Relaxed structures from a DFT study of Al on Rh's site at the coherent twin boundary on (111) in Rh (Fm-3m)

They can include metastable forms and reference structures, such as a clean host or a free molecule. Learned potentials proposed many of the starting structures, and made any amorphous part.

A guest at one site (AlRh191), relaxed in r2SCAN:
192
Lattice="8.0634 -4.6554 0 0 9.3109 0 0 0 35.1183" pbc="T T T"
Rh 4.032 -2.328 -0.002
Rh 6.727 -2.341 -0.002
Al 0 0 -0.002
Rh 2.672 0 -0.002
Rh 5.376 0 -0.002
Rh 1.336 2.314 -0.002
Rh 4.032 2.328 -0.002
Rh 6.727 2.341 -0.002
Rh 0 4.655 -0.002
Rh 2.688 4.655 -0.002
Rh 5.391 4.655 -0.002
Rh 1.336 6.997 -0.002
Rh 5.379 -3.105 2.188
Rh 1.34 -0.773 2.189
Rh 4.031 -0.779 2.191
Rh 6.723 -0.774 2.191
Rh 0 1.547 2.189
Rh 2.685 1.55 2.188
Rh 5.373 1.554 2.191
Rh 1.341 3.881 2.191
Rh 4.032 3.876 2.191
Rh 6.724 3.882 2.189
Rh 0 6.211 2.188
Rh 2.691 6.209 2.191
Rh 6.721 -3.881 4.388
Rh 2.693 -1.555 4.4
Rh 5.381 -1.553 4.387
Rh 1.342 0.775 4.388
Rh 4.028 0.772 4.387
Rh 6.718 0.781 4.387
Rh 0 3.11 4.4
Rh 2.683 3.102 4.387
Rh 5.37 3.101 4.4
Rh 1.345 5.436 4.387
Rh 4.035 5.427 4.387
Rh 0 7.761 4.388
Rh 4.03 -2.327 6.573
Rh 6.719 -2.328 6.58
Rh 0 0 6.572
Rh 2.688 0.001 6.58
Rh 5.376 0 6.577
Rh 1.345 2.327 6.58
Rh 4.033 2.329 6.573
Rh 6.72 2.327 6.58
Rh 0 4.654 6.573
Rh 2.688 4.655 6.577
Rh 5.376 4.656 6.58
Rh 1.343 6.983 6.58
Rh 5.376 -3.104 8.775
Rh 1.343 -0.776 8.776
Rh 4.031 -0.776 8.778
Rh 6.72 -0.776 8.778
Rh 0 1.551 8.776
Rh 2.688 1.552 8.775
Rh 5.376 1.552 8.778
Rh 1.344 3.879 8.778
Rh 4.032 3.88 8.778
Rh 6.72 3.88 8.776
Rh 0 6.207 8.775
Rh 2.687 6.207 8.778
Rh 4.031 -2.328 10.977
Rh 6.72 -2.327 10.978
Rh 0 0 10.977
Rh 2.688 0 10.978
Rh 5.376 0 10.976
Rh 1.344 2.328 10.978
Rh 4.032 2.328 10.977
Rh 6.719 2.328 10.978
Rh 0 4.655 10.977
Rh 2.688 4.655 10.976
Rh 5.375 4.655 10.978
Rh 1.344 6.983 10.978
Rh 6.719 -3.879 13.165
Rh 2.688 -1.552 13.165
Rh 5.375 -1.552 13.165
Rh 1.344 0.776 13.165
Rh 4.032 0.776 13.165
Rh 6.719 0.776 13.165
Rh 0 3.104 13.165
Rh 2.688 3.104 13.165
Rh 5.376 3.104 13.165
Rh 1.344 5.431 13.165
Rh 4.032 5.431 13.165
Rh 0 7.759 13.165
Rh 5.376 -3.104 15.361
Rh 1.344 -0.776 15.361
Rh 4.032 -0.776 15.361
Rh 6.72 -0.776 15.361
Rh 0 1.552 15.361
Rh 2.688 1.552 15.361
Rh 5.375 1.552 15.361
Rh 1.344 3.88 15.361
Rh 4.032 3.879 15.361
Rh 6.719 3.879 15.361
Rh 0 6.208 15.361
Rh 2.688 6.207 15.361
Rh 4.032 -2.328 17.557
Rh 6.72 -2.328 17.557
Rh 0 0 17.557
Rh 2.688 0 17.557
Rh 5.376 0 17.557
Rh 1.344 2.328 17.557
Rh 4.032 2.328 17.557
Rh 6.72 2.328 17.557
Rh 0 4.655 17.557
Rh 2.688 4.655 17.557
Rh 5.376 4.655 17.557
Rh 1.344 6.983 17.557
Rh 6.719 -3.88 19.752
Rh 2.688 -1.552 19.752
Rh 5.375 -1.552 19.752
Rh 1.344 0.776 19.752
Rh 4.032 0.776 19.752
Rh 6.72 0.776 19.752
Rh 0 3.103 19.752
Rh 2.688 3.103 19.752
Rh 5.376 3.104 19.752
Rh 1.344 5.431 19.752
Rh 4.032 5.432 19.752
Rh 0 7.759 19.752
Rh 5.376 -3.104 21.949
Rh 1.344 -0.776 21.949
Rh 4.032 -0.776 21.949
Rh 6.719 -0.776 21.949
Rh 0 1.552 21.949
Rh 2.688 1.552 21.949
Rh 5.375 1.552 21.949
Rh 1.344 3.88 21.949
Rh 4.032 3.879 21.949
Rh 6.719 3.879 21.949
Rh 0 6.207 21.949
Rh 2.688 6.207 21.949
Rh 4.032 -2.328 24.137
Rh 6.719 -2.328 24.136
Rh 0 0 24.137
Rh 2.688 0 24.136
Rh 5.376 0 24.138
Rh 1.344 2.328 24.136
Rh 4.031 2.328 24.137
Rh 6.72 2.327 24.136
Rh 0 4.656 24.137
Rh 2.688 4.655 24.138
Rh 5.375 4.656 24.136
Rh 1.344 6.983 24.136
Rh 6.72 -3.88 26.337
Rh 2.688 -1.552 26.339
Rh 5.376 -1.552 26.336
Rh 1.343 0.776 26.337
Rh 4.031 0.776 26.336
Rh 6.72 0.776 26.336
Rh 0 3.104 26.339
Rh 2.687 3.103 26.336
Rh 5.376 3.104 26.339
Rh 1.344 5.432 26.336
Rh 4.032 5.431 26.336
Rh 0 7.76 26.337
Rh 4.033 -2.329 28.541
Rh 6.72 -2.327 28.534
Rh 0 0 28.541
Rh 2.688 -0.001 28.534
Rh 5.376 0 28.536
Rh 1.343 2.328 28.534
Rh 4.03 2.327 28.541
Rh 6.719 2.328 28.534
Rh 0 4.657 28.541
Rh 2.688 4.655 28.536
Rh 5.376 4.654 28.534
Rh 1.345 6.984 28.534
Rh 5.37 -3.101 30.713
Rh 1.342 -0.775 30.726
Rh 4.028 -0.772 30.726
Rh 6.718 -0.781 30.726
Rh 0 1.55 30.726
Rh 2.693 1.555 30.713
Rh 5.381 1.553 30.726
Rh 1.345 3.874 30.726
Rh 4.035 3.883 30.726
Rh 6.721 3.881 30.726
Rh 0 6.201 30.713
Rh 2.683 6.208 30.726
Rh 6.724 -3.882 32.924
Rh 2.685 -1.55 32.925
Rh 5.373 -1.554 32.923
Rh 1.34 0.773 32.924
Rh 4.031 0.779 32.923
Rh 6.723 0.774 32.923
Rh 0 3.1 32.925
Rh 2.691 3.102 32.923
Rh 5.379 3.105 32.925
Rh 1.341 5.43 32.923
Rh 4.032 5.435 32.923
Rh 0 7.764 32.924
